Relaxed structures: Fm-3m TbAs(100) on P-3m1 CaMg2Bi2(0001)

8 cells of TbAs(100) on 7 of CaMg2Bi2(0001), with [01-1] along [1-100]; the film is strained by +0.6% and −0.4% in the plane and +0.2% along its normal. The learned potential PET-MAD placed the film on the substrate, for up to three pairs of terminations. DFT then relaxed up to 6 Å on each side of the interface, with the rest of the substrate held and the rest of the film rigid, and the same atoms of each slab alone.

The interface (32 As, 42 Bi, 21 Ca, 42 Mg and 32 Tb atoms), relaxed in r2SCAN+rVV10:
169
Lattice="0 8.1997 0 -16.5694 -4.0998 0 0 0 46.08" pbc="T T F"
Mg -14.203 -2.73 7.054
Mg -11.836 1.37 7.054
Mg -7.102 1.37 7.054
Mg -2.368 1.37 7.054
Mg -9.469 5.47 7.054
Mg -4.735 5.47 7.054
Mg -0.001 5.47 7.054
Bi -11.834 -1.364 7.674
Bi -7.1 -1.364 7.674
Bi -14.201 2.736 7.674
Bi -9.467 2.736 7.674
Bi -4.733 2.736 7.674
Bi 0.001 2.736 7.674
Bi -2.366 6.836 7.674
Ca -16.564 -4.098 9.642
Ca -14.197 0.001 9.642
Ca -9.463 0.001 9.642
Ca -4.729 0.002 9.642
Ca -11.83 4.101 9.642
Ca -7.096 4.101 9.642
Ca -2.362 4.101 9.642
Bi -14.202 -2.733 11.502
Bi -11.835 1.367 11.502
Bi -7.101 1.367 11.502
Bi -2.367 1.367 11.502
Bi -9.468 5.467 11.502
Bi -4.734 5.466 11.502
Bi 0 5.466 11.502
Mg -11.835 -1.367 12.495
Mg -7.101 -1.367 12.495
Mg -14.202 2.733 12.495
Mg -9.468 2.733 12.495
Mg -4.734 2.733 12.495
Mg 0 2.733 12.495
Mg -2.367 6.833 12.495
Mg -14.202 -2.733 14.464
Mg -11.835 1.367 14.464
Mg -7.101 1.367 14.464
Mg -2.367 1.367 14.464
Mg -9.468 5.467 14.464
Mg -4.734 5.466 14.464
Mg 0 5.466 14.464
Bi -11.835 -1.367 15.457
Bi -7.101 -1.367 15.457
Bi -14.202 2.733 15.457
Bi -9.468 2.733 15.457
Bi -4.734 2.733 15.457
Bi 0 2.733 15.457
Bi -2.367 6.833 15.457
Ca -14.202 0 17.305
Ca -9.468 0 17.305
Ca -4.734 0 17.305
Ca 0 0 17.305
Ca -11.835 4.1 17.305
Ca -7.101 4.1 17.305
Ca -2.367 4.1 17.305
Bi -14.202 -2.733 19.153
Bi -11.835 1.367 19.153
Bi -7.101 1.367 19.153
Bi -2.367 1.367 19.153
Bi -9.468 5.467 19.153
Bi -4.734 5.466 19.153
Bi 0 5.466 19.153
Mg -11.835 -1.367 20.146
Mg -7.101 -1.367 20.146
Mg -14.202 2.733 20.146
Mg -9.468 2.733 20.146
Mg -4.734 2.733 20.146
Mg 0 2.733 20.146
Mg -2.367 6.833 20.146
Mg -14.202 -2.733 22.115
Mg -11.835 1.367 22.115
Mg -7.101 1.367 22.115
Mg -2.367 1.367 22.115
Mg -9.468 5.467 22.115
Mg -4.734 5.466 22.115
Mg 0 5.466 22.115
Bi -11.826 -1.358 23.113
Bi -7.101 -1.363 23.126
Bi -14.197 2.729 23.098
Bi -9.462 2.722 23.125
Bi -4.74 2.722 23.126
Bi -0.006 2.728 23.099
Bi -2.376 6.842 23.114
Ca -14.249 -0.012 24.908
Ca -16.524 4.089 24.911
Ca -11.809 4.101 24.91
Ca -2.393 4.102 24.911
Ca -9.45 0.026 25.01
Ca -4.752 0.027 25.013
Ca -7.1 4.083 24.973
Bi -13.965 -2.727 26.825
Bi -12.128 1.398 26.844
Bi -2.08 1.402 26.846
Bi -9.381 5.481 26.832
Bi -4.812 5.482 26.833
Bi -0.232 5.473 26.826
Bi -7.109 1.472 27.053
Mg -16.207 -1.254 27.704
Mg -11.634 -1.26 27.721
Mg -14.561 2.847 27.704
Mg -9.823 2.851 27.73
Mg -4.395 2.851 27.732
Mg -2.558 6.94 27.723
Mg -7.096 -1.287 27.756
As -11.135 3.071 30.239
As -3.032 3.073 30.238
Tb -13.331 -3.075 30.261
As -15.412 -1.039 30.267
As -11.221 -1.042 30.319
Tb -13.207 1.013 30.292
Tb -0.96 1.013 30.297
As -15.326 3.06 30.27
As -7.08 3.13 30.335
Tb -9.142 5.127 30.323
Tb -5.024 5.127 30.326
Tb -0.839 5.125 30.261
As -2.946 7.158 30.322
As -7.083 -1.057 30.372
Tb -9.076 1.016 30.404
Tb -5.085 1.015 30.411
As -13.299 -3.085 33.178
Tb -7.083 -1.055 33.237
Tb -15.379 -1.037 33.182
Tb -11.231 -1.048 33.206
As -13.288 1.019 33.18
As -9.147 1.011 33.222
As -5.016 1.01 33.225
As -0.876 1.019 33.181
Tb -15.355 3.062 33.183
Tb -11.213 3.075 33.189
Tb -7.082 3.08 33.217
Tb -2.951 3.076 33.19
As -9.162 5.125 33.23
As -5.002 5.126 33.232
As -0.866 5.114 33.18
Tb -2.934 7.15 33.209
Tb -13.296 -3.081 36.126
As -15.369 -1.032 36.097
As -11.227 -1.032 36.097
As -7.084 -1.032 36.097
Tb -13.296 1.018 36.126
Tb -9.153 1.019 36.126
Tb -5.011 1.018 36.126
Tb -0.869 1.019 36.126
As -15.369 3.068 36.097
As -11.227 3.068 36.097
As -7.084 3.068 36.097
As -2.942 3.068 36.097
Tb -9.153 5.118 36.126
Tb -5.011 5.118 36.126
Tb -0.869 5.118 36.126
As -2.942 7.168 36.097
Tb -15.369 -1.029 38.918
Tb -11.227 -1.029 38.918
Tb -7.085 -1.029 38.918
Tb -15.369 3.071 38.918
Tb -11.227 3.071 38.918
Tb -7.085 3.071 38.918
Tb -2.942 3.071 38.918
Tb -2.942 7.171 38.918
As -13.296 -3.08 39.058
As -13.296 1.02 39.058
As -9.154 1.02 39.058
As -5.011 1.02 39.058
As -0.869 1.02 39.058
As -9.154 5.12 39.058
As -5.011 5.12 39.058
As -0.869 5.12 39.058

The strained slab of Fm-3m TbAs(100) alone (32 As and 32 Tb atoms), relaxed in r2SCAN+rVV10:
64
Lattice="0 8.1997 0 -16.5694 -4.0998 0 0 0 22.4" pbc="T T F"
As -15.363 -1.035 6.804
As -11.22 -1.035 6.804
As -7.078 -1.035 6.804
As -15.363 3.065 6.804
As -11.22 3.065 6.804
As -7.078 3.065 6.804
As -2.936 3.065 6.804
As -2.936 7.165 6.804
Tb -13.293 -3.084 6.948
Tb -13.293 1.016 6.948
Tb -9.151 1.016 6.948
Tb -5.009 1.016 6.948
Tb -0.866 1.016 6.948
Tb -9.151 5.116 6.948
Tb -5.009 5.116 6.948
Tb -0.866 5.116 6.948
Tb -15.363 -1.037 9.734
Tb -11.22 -1.037 9.734
Tb -7.078 -1.037 9.734
Tb -15.363 3.063 9.734
Tb -11.22 3.063 9.734
Tb -7.078 3.063 9.734
Tb -2.936 3.063 9.734
Tb -2.936 7.163 9.734
As -13.293 -3.086 9.772
As -13.293 1.013 9.772
As -9.15 1.013 9.772
As -5.008 1.013 9.772
As -0.866 1.013 9.772
As -9.15 5.113 9.772
As -5.008 5.113 9.772
As -0.866 5.113 9.772
As -15.362 -1.04 12.635
As -11.22 -1.039 12.635
As -7.078 -1.04 12.635
As -15.362 3.06 12.635
As -11.22 3.06 12.635
As -7.078 3.06 12.635
As -2.935 3.06 12.635
As -2.935 7.16 12.635
Tb -13.289 -3.089 12.664
Tb -13.289 1.011 12.664
Tb -9.146 1.011 12.664
Tb -5.004 1.011 12.664
Tb -0.862 1.011 12.664
Tb -9.146 5.111 12.664
Tb -5.004 5.111 12.664
Tb -0.862 5.111 12.664
Tb -15.363 -1.036 15.456
Tb -11.22 -1.037 15.456
Tb -7.078 -1.036 15.456
Tb -15.363 3.063 15.456
Tb -11.22 3.063 15.456
Tb -7.078 3.063 15.456
Tb -2.936 3.063 15.456
Tb -2.936 7.163 15.456
As -13.289 -3.088 15.596
As -13.289 1.012 15.596
As -9.147 1.012 15.596
As -5.005 1.012 15.596
As -0.862 1.012 15.596
As -9.147 5.112 15.596
As -5.005 5.112 15.596
As -0.862 5.112 15.596
